Relaxed structures: Pnma PdSi(101) on Fm-3m Cu(111)

2 cells of PdSi(101) on 10 of Cu(111), with [010] along [2-31]; the film is strained by +1.6% and −4.3% in the plane and +1.4% along its normal. The learned potential PET-MAD placed the film on the substrate, for up to three pairs of terminations. DFT then relaxed up to 6 Å on each side of the interface, with the rest of the substrate held and the rest of the film rigid, and the same atoms of each slab alone.

The interface (60 Cu, 24 Pd and 24 Si atoms), relaxed in r2SCAN+rVV10:
108
Lattice="-1.262 6.5574 0 -7.5718 -4.3716 0 0 0 36" pbc="T T F"
Cu -7.571 -1.462 6.511
Cu -5.047 -1.462 6.511
Cu -6.309 0.724 6.511
Cu -3.785 0.724 6.511
Cu -1.261 0.724 6.511
Cu -7.571 2.909 6.511
Cu -5.047 2.909 6.511
Cu -2.523 2.909 6.511
Cu -3.785 5.095 6.511
Cu -1.261 5.095 6.511
Cu -7.572 -2.92 8.538
Cu -6.31 -0.734 8.538
Cu -3.786 -0.734 8.538
Cu -7.572 1.452 8.538
Cu -5.048 1.452 8.538
Cu -2.524 1.452 8.538
Cu -6.31 3.638 8.538
Cu -3.786 3.638 8.538
Cu -1.262 3.638 8.538
Cu -2.524 5.823 8.538
Cu -7.567 -4.369 10.571
Cu -6.305 -2.184 10.571
Cu -3.781 -2.184 10.571
Cu -7.567 0.002 10.571
Cu -5.043 0.002 10.571
Cu -2.519 0.002 10.571
Cu -6.305 2.188 10.571
Cu -3.781 2.188 10.571
Cu -1.257 2.188 10.571
Cu -2.519 4.374 10.571
Cu -6.303 -3.631 12.636
Cu -7.582 -1.455 12.618
Cu -5.054 -1.455 12.622
Cu -2.524 -1.439 12.643
Cu -6.324 0.739 12.616
Cu -3.804 0.728 12.611
Cu -1.26 0.73 12.616
Cu -5.05 2.927 12.616
Cu -2.534 2.928 12.606
Cu -1.267 5.115 12.626
Cu -6.324 -0.71 14.645
Cu -2.542 1.464 14.605
Cu -1.282 3.647 14.649
Cu -7.576 -2.931 14.665
Cu -3.816 -0.74 14.686
Cu -1.237 -0.713 14.723
Cu -7.6 1.475 14.697
Cu -5.066 1.458 14.653
Cu -6.283 3.65 14.707
Cu -3.797 3.676 14.675
Cu -6.343 -2.144 16.625
Cu -2.562 0.061 16.626
Cu -3.805 2.204 16.628
Cu -1.274 2.152 16.636
Cu -7.647 -0.01 16.678
Cu -5.034 -0.002 16.733
Cu -6.328 2.154 16.712
Cu -2.543 4.382 16.756
Cu -5.044 4.359 16.924
Cu -7.572 -4.367 17.044
Si -7.666 -1.606 18.649
Si -4.852 2.314 18.772
Pd -5.702 -3.09 18.9
Si -4.39 -0.982 18.909
Pd -1.962 -0.774 18.882
Pd -6.419 0.493 18.906
Pd -2.494 2.534 18.859
Si -8.475 1.685 19.515
Si -1.728 1.01 20.463
Si -2.42 4.241 20.5
Si -5.296 0.455 21.03
Si -5.888 3.734 21.029
Pd -3.251 -0.875 21.331
Pd -3.844 2.348 21.333
Pd -7.045 -3.089 21.369
Pd -7.679 0.16 21.401
Pd -5.569 -1.211 22.901
Pd -1.805 0.959 22.926
Pd -6.182 2.086 22.907
Pd -2.461 4.271 22.933
Si -8.559 1.794 23.146
Si -7.951 -1.492 23.174
Si -3.228 -0.924 23.765
Si -3.859 2.355 23.765
Si -5.448 0.495 24.668
Si -6.079 3.774 24.668
Si -0.728 1.068 25.221
Si -1.359 4.347 25.221
Pd -6.863 -1.401 25.491
Pd -3.11 0.775 25.503
Pd -7.494 1.877 25.491
Pd -3.741 4.054 25.503
Pd -1.048 -0.588 27.03
Pd -1.679 2.691 27.03
Pd -5.464 0.474 27.066
Pd -6.095 3.753 27.066
Si -3.45 -0.885 27.419
Si -4.081 2.394 27.419
Si -6.957 -1.417 27.966
Si -7.588 1.862 27.966
Si -0.985 1.148 28.944
Si -1.616 4.426 28.944
Pd -2.404 -0.787 29.548
Si -4.465 0.533 29.477
Pd -3.035 2.491 29.548
Si -5.096 3.812 29.477
Pd -6.209 -2.974 29.555
Pd -6.84 0.305 29.555

The strained slab of Pnma PdSi(101) alone (24 Pd and 24 Si atoms), relaxed in r2SCAN+rVV10:
48
Lattice="-1.262 6.5574 0 -7.5718 -4.3716 0 0 0 24" pbc="T T F"
Pd -5.645 -2.91 6.636
Pd -6.275 0.352 6.638
Si -4.229 -0.961 6.705
Pd -1.862 -0.721 6.65
Si -4.871 2.312 6.711
Pd -2.5 2.551 6.653
Si -7.717 -1.57 7.213
Si -8.342 1.712 7.209
Si -1.738 1 8.23
Si -2.367 4.28 8.225
Si -5.256 0.468 8.788
Si -5.889 3.748 8.787
Pd -3.241 -0.885 9.143
Pd -3.876 2.397 9.142
Pd -7.013 -3.109 9.162
Pd -7.645 0.179 9.162
Pd -5.581 -1.192 10.715
Pd -1.831 0.99 10.721
Pd -6.211 2.088 10.718
Pd -2.459 4.263 10.72
Si -7.96 -1.479 10.964
Si -8.593 1.798 10.967
Si -3.244 -0.911 11.555
Si -3.876 2.368 11.555
Si -4.833 -2.77 12.457
Si -5.464 0.508 12.457
Si -0.744 1.081 13.011
Si -1.375 4.36 13.011
Pd -6.879 -1.389 13.28
Pd -3.127 0.788 13.293
Pd -7.51 1.89 13.28
Pd -3.758 4.067 13.293
Pd -1.064 -0.575 14.819
Pd -1.695 2.704 14.819
Pd -4.849 -2.792 14.855
Pd -5.48 0.487 14.855
Si -3.466 -0.872 15.208
Si -4.097 2.406 15.208
Si -6.973 -1.404 15.755
Si -7.604 1.875 15.755
Si -1.002 1.16 16.733
Si -1.632 4.439 16.733
Pd -6.225 -2.961 17.345
Pd -2.42 -0.774 17.338
Pd -6.856 0.318 17.345
Si -4.481 0.546 17.267
Pd -3.051 2.504 17.338
Si -5.112 3.825 17.267
